Relaxed structures from a DFT study of interstitial Si in SiGe (F-43m); an ordered alloy

They can include metastable forms, forms that only their symmetry keeps from distorting, and reference structures, such as a clean host or a free molecule. Many lattices were held, and may come from another functional. Learned potentials proposed many of the starting structures, and made any amorphous part.

A supercell with the defect (108 Ge and 109 Si atoms), relaxed in r2SCAN:
217
Lattice="-0.0001 0 -16.6403 16.6402 0 0.0001 0 -16.6402 0" pbc="T T T"
Ge 13.867 -13.864 -16.632
Ge 0.001 -11.092 -16.636
Ge 5.556 -11.085 -16.638
Ge 11.092 -11.093 -16.636
Ge 2.775 -8.322 -16.637
Ge 8.317 -8.318 -16.638
Ge 5.542 -5.54 -16.632
Ge 8.322 -2.775 -16.637
Ge 11.092 -0.001 -16.636
Ge 16.536 -16.489 -16.514
Si 2.893 -2.854 -16.545
Si 6.946 -15.246 -15.252
Si 4.171 -12.465 -15.252
Si 9.709 -12.478 -15.25
Si 1.387 -9.706 -15.251
Si 12.478 -9.71 -15.25
Si 15.247 -6.945 -15.255
Si 1.37 -4.158 -15.276
Si 12.467 -4.17 -15.254
Si 4.168 -1.353 -15.265
Si 9.706 -1.387 -15.251
Si 12.48 -15.257 -15.249
Si 1.444 -15.207 -15.223
Si 15.261 -12.48 -15.246
Si 6.936 -9.702 -15.25
Si 4.157 -6.932 -15.25
Si 9.7 -6.935 -15.25
Si 6.932 -4.152 -15.246
Si 15.224 -1.427 -15.242
Ge 5.551 -13.866 -13.867
Ge 11.097 -13.865 -13.865
Ge 2.776 -11.09 -13.863
Ge 8.322 -11.093 -13.865
Ge 13.867 -11.097 -13.865
Ge -0.001 -8.323 -13.864
Ge 5.549 -8.317 -13.865
Ge 11.092 -8.321 -13.866
Ge 2.767 -5.551 -13.865
Ge 8.316 -5.547 -13.865
Ge 13.868 -5.549 -13.87
Ge 5.557 -2.757 -13.859
Ge 11.091 -2.776 -13.864
Ge 8.324 0.001 -13.863
Ge 13.852 -0.008 -13.852
Ge 0.014 -13.842 -13.84
Ge 0.007 -2.773 -13.848
Ge 2.777 -0.005 -13.837
Si 4.168 -15.25 -12.468
Si 9.71 -15.252 -12.479
Si 15.254 -15.252 -12.484
Si 1.392 -12.459 -12.459
Si 6.935 -12.479 -12.48
Si 12.483 -12.482 -12.479
Si 4.162 -9.703 -12.479
Si 9.707 -9.707 -12.48
Si 15.253 -9.709 -12.479
Si 1.385 -6.938 -12.476
Si 6.93 -6.93 -12.479
Si 12.48 -6.934 -12.482
Si 4.161 -4.157 -12.489
Si 9.704 -4.161 -12.48
Si 15.253 -4.164 -12.474
Si 1.385 -1.386 -12.457
Si 6.945 -1.383 -12.469
Si 12.468 -1.389 -12.468
Ge 16.636 -16.636 -11.088
Ge 2.776 -13.863 -11.089
Ge 8.323 -13.866 -11.093
Ge 13.871 -13.871 -11.094
Ge 0.001 -11.086 -11.083
Ge 5.549 -11.092 -11.093
Ge 11.095 -11.096 -11.096
Ge 2.774 -8.322 -11.09
Ge 8.319 -8.319 -11.096
Ge 13.865 -8.323 -11.095
Ge 0 -5.551 -11.091
Ge 5.542 -5.542 -11.096
Ge 11.092 -5.55 -11.096
Ge 2.779 -2.779 -11.091
Ge 8.324 -2.774 -11.089
Ge 13.865 -2.776 -11.091
Ge 5.554 0.001 -11.087
Ge 11.089 -0.002 -11.086
Si 1.388 -15.252 -9.705
Si 6.937 -15.251 -9.703
Si 12.482 -15.255 -9.708
Si 4.163 -12.477 -9.705
Si 9.709 -12.479 -9.708
Si 15.255 -12.483 -9.708
Si 1.387 -9.704 -9.703
Si 6.934 -9.705 -9.708
Si 12.479 -9.709 -9.709
Si 4.158 -6.93 -9.71
Si 9.704 -6.934 -9.709
Si 15.251 -6.936 -9.707
Si 1.387 -4.162 -9.707
Si 6.93 -4.158 -9.71
Si 12.477 -4.163 -9.708
Si 4.162 -1.387 -9.706
Si 9.705 -1.387 -9.704
Si 15.251 -1.388 -9.706
Ge 0.003 -13.866 -8.318
Ge 5.55 -13.864 -8.317
Ge 11.097 -13.869 -8.324
Ge 2.776 -11.09 -8.319
Ge 8.322 -11.093 -8.323
Ge 13.867 -11.098 -8.325
Ge -0.001 -8.325 -8.323
Ge 5.546 -8.317 -8.324
Ge 11.092 -8.322 -8.323
Ge 2.771 -5.55 -8.319
Ge 13.864 -5.55 -8.321
Ge 8.315 -5.547 -8.325
Ge -0.001 -2.777 -8.321
Ge 5.55 -2.772 -8.318
Ge 11.089 -2.776 -8.323
Ge 2.776 0 -8.319
Ge 8.324 -0.001 -8.318
Ge 13.865 -0.004 -8.318
Si 4.161 -15.253 -6.933
Si 9.712 -15.252 -6.938
Si 15.254 -15.255 -6.936
Si 1.39 -12.478 -6.934
Si 6.936 -12.477 -6.933
Si 12.481 -12.483 -6.936
Si 4.161 -9.7 -6.937
Si 9.706 -9.707 -6.935
Si 15.252 -9.715 -6.942
Si 1.383 -6.944 -6.942
Si 6.93 -6.932 -6.936
Si 12.476 -6.937 -6.936
Si 4.16 -4.161 -6.937
Si 9.698 -4.161 -6.941
Si 15.251 -4.163 -6.936
Si 1.387 -1.388 -6.936
Si 6.936 -1.383 -6.935
Si 12.471 -1.391 -6.941
Ge 8.329 -13.867 -5.553
Ge 0.002 -11.093 -5.551
Ge 5.547 -11.085 -5.552
Ge 11.095 -11.097 -5.55
Ge 8.317 -8.32 -5.55
Ge 13.863 -8.335 -5.558
Ge 11.08 -5.551 -5.557
Ge 16.632 -5.569 -5.56
Ge 2.774 -2.775 -5.551
Ge 13.85 -2.782 -5.557
Ge 5.555 -16.636 -5.548
Ge 2.779 -13.863 -5.546
Ge 13.869 -13.87 -5.548
Ge 2.773 -8.318 -5.547
Ge 5.545 -5.545 -5.547
Ge 8.318 -2.774 -5.549
Ge 0.002 -0.003 -5.549
Ge 11.094 -0.003 -5.55
Si 12.479 -15.254 -4.163
Si 1.382 -15.246 -4.168
Si 6.946 -15.243 -4.166
Si 4.17 -12.469 -4.165
Si 9.71 -12.48 -4.161
Si 15.253 -12.477 -4.166
Si 1.387 -9.707 -4.164
Si 6.933 -9.703 -4.161
Si 12.477 -9.713 -4.163
Si 15.24 -6.955 -4.172
Si 4.159 -6.931 -4.159
Si 9.699 -6.936 -4.162
Si 1.395 -4.194 -4.195
Si 6.932 -4.16 -4.161
Si 12.461 -4.173 -4.171
Si 4.176 -1.396 -4.176
Si 9.706 -1.387 -4.164
Si 15.228 -1.382 -4.187
Ge 16.53 -2.899 -2.898
Ge 2.854 -16.577 -2.836
Ge 8.324 -16.638 -2.777
Ge 0.013 -13.851 -2.78
Ge 11.097 -13.868 -2.772
Ge 5.614 -13.803 -2.788
Ge 2.778 -11.091 -2.776
Ge 8.333 -11.082 -2.777
Ge 13.867 -11.098 -2.773
Ge 5.547 -8.316 -2.772
Ge 11.071 -8.344 -2.78
Ge 16.637 -8.326 -2.778
Ge 2.765 -5.552 -2.77
Ge 13.781 -5.636 -2.802
Ge 8.316 -5.548 -2.773
Ge 5.556 -2.766 -2.772
Ge 11.089 -2.779 -2.777
Ge 13.857 -0.013 -2.777
Si 15.158 -4.259 -1.455
Si 9.709 -15.253 -1.386
Si 4.232 -15.186 -1.436
Si 15.233 -15.225 -1.43
Si 1.395 -12.469 -1.382
Si 12.479 -12.479 -1.385
Si 6.967 -12.446 -1.383
Si 4.162 -9.705 -1.386
Si 9.7 -9.709 -1.386
Si 15.252 -9.71 -1.387
Si 12.434 -6.98 -1.383
Si 1.379 -6.946 -1.386
Si 6.928 -6.928 -1.384
Si 4.158 -4.151 -1.398
Si 9.704 -4.162 -1.386
Si 6.945 -1.379 -1.384
Si 12.468 -1.395 -1.384
Ge 0.505 -2.296 -0.625
Si 2.264 -0.547 -0.613
Ge 5.568 -16.611 -0.018
Ge 8.328 -13.861 0.002
Ge 2.812 -13.847 -0.019
Ge 13.861 -8.329 0
Ge 11.084 -5.557 0.001
Ge 16.611 -5.565 -0.023
Ge 13.848 -2.811 -0.024
